Relaxed structures: MgZnSn2P4O16

Biaxial strain was applied to MgZnSn2P4O16 in the (001) plane. Positive strain is tensile. Indices refer to the conventional cell of the ordered crystal (C2/m). The atoms and the rest of the lattice relaxed, so that the only stress is the imposed one.

MgZnSn2P4O16 (C2/m), -1.5% biaxial strain in the (001) plane, relaxed in r2SCAN (VASP):
{"group": "C2/m", "cell": {"a": 14.882, "b": 5.196, "c": 7.96, "beta": 119.31}, "sites": [["Mg", "2d", 0, 0.5, 0.5], ["O", "4i", 0.0278, 0, 0.7892], ["O", "4i", 0.0313, 0.5, 0.2907], ["O", "4i", 0.2245, 0, 0.9752], ["O", "4i", 0.2266, 0.5, 0.4781], ["O", "8j", 0.1286, 0.2416, 0.6667], ["O", "8j", 0.1334, 0.2606, 0.1683], ["P", "4i", 0.1255, 0, 0.7809], ["P", "4i", 0.1282, 0.5, 0.2818], ["Sn", "4i", 0.2489, 0.5, 0.7496], ["Zn", "2a", 0, 0, 0]]}

MgZnSn2P4O16 (C2/m), -1.5% biaxial strain in the (001) plane, relaxed in PBEsol (VASP):
{"group": "C2/m", "cell": {"a": 14.94, "b": 5.203, "c": 7.983, "beta": 119.21}, "sites": [["Mg", "2d", 0, 0.5, 0.5], ["O", "4i", 0.0279, 0, 0.7905], ["O", "4i", 0.0313, 0.5, 0.2912], ["O", "4i", 0.2259, 0, 0.9762], ["O", "4i", 0.2279, 0.5, 0.4784], ["O", "8j", 0.1285, 0.2425, 0.6665], ["O", "8j", 0.1331, 0.2595, 0.1673], ["P", "4i", 0.1261, 0, 0.7825], ["P", "4i", 0.1286, 0.5, 0.2826], ["Sn", "4i", 0.249, 0.5, 0.7494], ["Zn", "2a", 0, 0, 0]]}

MgZnSn2P4O16 (C2/m), +1.5% biaxial strain in the (001) plane, relaxed in r2SCAN (VASP):
{"group": "C2/m", "cell": {"a": 15.335, "b": 5.354, "c": 7.87, "beta": 119.46}, "sites": [["Mg", "2d", 0, 0.5, 0.5], ["O", "4i", 0.0335, 0, 0.7937], ["O", "4i", 0.0369, 0.5, 0.2937], ["O", "4i", 0.2255, 0, 0.9756], ["O", "4i", 0.2275, 0.5, 0.4782], ["O", "8j", 0.1301, 0.2407, 0.6685], ["O", "8j", 0.1353, 0.2615, 0.1694], ["P", "4i", 0.1273, 0, 0.7799], ["P", "4i", 0.1302, 0.5, 0.2799], ["Sn", "4i", 0.249, 0.5, 0.7496], ["Zn", "2a", 0, 0, 0]]}

MgZnSn2P4O16 (C2/m), +1.5% biaxial strain in the (001) plane, relaxed in PBEsol (VASP):
{"group": "C2/m", "cell": {"a": 15.395, "b": 5.361, "c": 7.89, "beta": 119.4}, "sites": [["Mg", "2d", 0, 0.5, 0.5], ["O", "4i", 0.0334, 0, 0.795], ["O", "4i", 0.037, 0.5, 0.2946], ["O", "4i", 0.2268, 0, 0.9764], ["O", "4i", 0.2288, 0.5, 0.4786], ["O", "8j", 0.1298, 0.2417, 0.6683], ["O", "8j", 0.1349, 0.2604, 0.1685], ["P", "4i", 0.1277, 0, 0.7814], ["P", "4i", 0.1305, 0.5, 0.2807], ["Sn", "4i", 0.249, 0.5, 0.7494], ["Zn", "2a", 0, 0, 0]]}

MgZnSn2P4O16 (C2/m), +3% biaxial strain in the (001) plane, relaxed in r2SCAN (VASP):
{"group": "C2/m", "cell": {"a": 15.562, "b": 5.433, "c": 7.831, "beta": 119.42}, "sites": [["Mg", "2d", 0, 0.5, 0.5], ["O", "4i", 0.0363, 0, 0.7966], ["O", "4i", 0.0399, 0.5, 0.2958], ["O", "4i", 0.2257, 0, 0.9757], ["O", "4i", 0.2278, 0.5, 0.4784], ["O", "8j", 0.1309, 0.2397, 0.6696], ["O", "8j", 0.1364, 0.2625, 0.1704], ["P", "4i", 0.1282, 0, 0.7798], ["P", "4i", 0.1313, 0.5, 0.2794], ["Sn", "4i", 0.2491, 0.5, 0.7496], ["Zn", "2a", 0, 0, 0]]}

MgZnSn2P4O16 (C2/m), +3% biaxial strain in the (001) plane, relaxed in PBEsol (VASP):
{"group": "C2/m", "cell": {"a": 15.623, "b": 5.44, "c": 7.853, "beta": 119.38}, "sites": [["Mg", "2d", 0, 0.5, 0.5], ["O", "4i", 0.0361, 0, 0.798], ["O", "4i", 0.04, 0.5, 0.297], ["O", "4i", 0.227, 0, 0.9765], ["O", "4i", 0.2292, 0.5, 0.4789], ["O", "8j", 0.1304, 0.2407, 0.6695], ["O", "8j", 0.1361, 0.2614, 0.1697], ["P", "4i", 0.1285, 0, 0.7812], ["P", "4i", 0.1316, 0.5, 0.2803], ["Sn", "4i", 0.2491, 0.5, 0.7494], ["Zn", "2a", 0, 0, 0]]}

MgZnSn2P4O16 (C2/m), +3% biaxial strain in the (001) plane, other dimensions held, relaxed in r2SCAN (VASP):
{"group": "C2/m", "cell": {"a": 15.562, "b": 5.433, "c": 7.971, "beta": 120.15}, "sites": [["Mg", "2d", 0, 0.5, 0.5], ["O", "4i", 0.0361, 0, 0.799], ["O", "4i", 0.0396, 0.5, 0.2984], ["O", "4i", 0.2257, 0, 0.9793], ["O", "4i", 0.2278, 0.5, 0.4817], ["O", "8j", 0.1308, 0.2386, 0.6731], ["O", "8j", 0.1361, 0.2635, 0.1739], ["P", "4i", 0.1281, 0, 0.7829], ["P", "4i", 0.1311, 0.5, 0.2827], ["Sn", "4i", 0.2492, 0.5, 0.7496], ["Zn", "2a", 0, 0, 0]]}

MgZnSn2P4O16 (C2/m), +3% biaxial strain in the (001) plane, other dimensions held, relaxed in PBEsol (VASP):
{"group": "C2/m", "cell": {"a": 15.622, "b": 5.44, "c": 7.992, "beta": 120.07}, "sites": [["Mg", "2d", 0, 0.5, 0.5], ["O", "4i", 0.0361, 0, 0.8006], ["O", "4i", 0.0398, 0.5, 0.2998], ["O", "4i", 0.227, 0, 0.9802], ["O", "4i", 0.2293, 0.5, 0.4822], ["O", "8j", 0.1304, 0.2396, 0.673], ["O", "8j", 0.1357, 0.2624, 0.1732], ["P", "4i", 0.1284, 0, 0.7844], ["P", "4i", 0.1315, 0.5, 0.2836], ["Sn", "4i", 0.2492, 0.5, 0.7494], ["Zn", "2a", 0, 0, 0]]}
